Relaxed crystal structures

CmNiAl2 (Cmcm), relaxed in r2SCAN:
{"group": "Cmcm", "cell": {"a": 4.072, "b": 10.313, "c": 6.91}, "sites": [["Cm", "4c", 0, 0.4444, 0.25], ["Ni", "4c", 0, 0.7172, 0.25], ["Al", "8f", 0, 0.1641, 0.0561]]}

LaNiAl2 (Pmma), relaxed in r2SCAN:
{"group": "Pmma", "cell": {"a": 5.314, "b": 4.081, "c": 7.236}, "sites": [["La", "2e", 0.25, 0, 0.3125], ["Ni", "2e", 0.25, 0, 0.8862], ["Al", "2b", 0, 0.5, 0], ["Al", "2f", 0.25, 0.5, 0.68]]}

UNiGa2 (Cmcm), relaxed in r2SCAN:
{"group": "Cmcm", "cell": {"a": 4.287, "b": 9.718, "c": 6.612}, "sites": [["U", "4c", 0, 0.4127, 0.25], ["Ni", "4c", 0, 0.7054, 0.25], ["Ga", "8f", 0, 0.1322, 0.0559]]}

Hf2NiBe (Amm2), relaxed in r2SCAN:
{"group": "Amm2", "cell": {"a": 3.894, "b": 3.284, "c": 9.855}, "sites": [["Hf", "2a", 0, 0, 0.14], ["Ni", "2a", 0, 0, 0.426], ["Hf", "2b", 0.5, 0, 0.8495], ["Be", "2b", 0.5, 0, 0.5685]]}

HfNi (Cmcm), no spin, relaxed in r2SCAN:
{"group": "Cmcm", "cell": {"a": 3.214, "b": 9.832, "c": 4.046}, "sites": [["Hf", "4c", 0, 0.1395, 0.25], ["Ni", "4c", 0, 0.4163, 0.25]]}

ThNiAl2 (Pmma), relaxed in PBEsol:
{"group": "Pmma", "cell": {"a": 5.165, "b": 4.082, "c": 6.988}, "sites": [["Th", "2e", 0.25, 0, 0.3036], ["Ni", "2e", 0.25, 0, 0.8775], ["Al", "2b", 0, 0.5, 0], ["Al", "2f", 0.25, 0.5, 0.6625]]}

AcNiAl2 (Cmcm), relaxed in r2SCAN:
{"group": "Cmcm", "cell": {"a": 4.101, "b": 11.674, "c": 7.093}, "sites": [["Ac", "4c", 0, 0.4519, 0.25], ["Ni", "4c", 0, 0.7239, 0.25], ["Al", "8f", 0, 0.1826, 0.0621]]}

LaNiAl2 (Cmmm), relaxed in r2SCAN:
{"group": "Cmmm", "cell": {"a": 4.31, "b": 17.864, "c": 4.243}, "sites": [["La", "4i", 0, 0.36, 0], ["Ni", "4j", 0, 0.0706, 0.5], ["Al", "2a", 0, 0, 0], ["Al", "2c", 0.5, 0, 0.5], ["Al", "4j", 0, 0.2073, 0.5]]}

LaNiAl2 (Pnma), relaxed in r2SCAN:
{"group": "Pnma", "cell": {"a": 7.925, "b": 6.815, "c": 5.705}, "sites": [["La", "4c", 0.0405, 0.25, 0.1037], ["Ni", "4c", 0.3873, 0.25, 0.8565], ["Al", "8d", 0.1646, 0.0578, 0.5914]]}
